Relaxed crystal structures

Ca5Sb2Te2 (C2/m), relaxed in r2SCAN+rVV10:
{"group": "C2/m", "cell": {"a": 14.293, "b": 6.287, "c": 10.057, "beta": 133.81}, "sites": [["Ca", "2a", 0, 0, 0], ["Ca", "4i", 0.3866, 0, 0.2084], ["Ca", "4i", 0.1647, 0, 0.5633], ["Sb", "4i", 0.1072, 0, 0.8185], ["Te", "4i", 0.7062, 0, 0.5925]]}

Ag3SbTe4 (I-42m), relaxed in r2SCAN+rVV10:
{"group": "I-42m", "cell": {"a": 6.416, "c": 12.645}, "sites": [["Ag", "2a", 0, 0, 0], ["Ag", "4d", 0, 0.5, 0.25], ["Sb", "2b", 0, 0, 0.5], ["Te", "8i", 0.2499, 0.2499, 0.1279]]}

Ca5Sb2Te2 (Cmce), relaxed in r2SCANh:
{"group": "Cmce", "cell": {"a": 15.468, "b": 8.548, "c": 8.596}, "sites": [["Ca", "4a", 0, 0, 0], ["Ca", "16g", 0.1275, 0.1527, 0.3516], ["Sb", "8f", 0, 0.1548, 0.6554], ["Te", "8d", 0.2041, 0, 0]]}
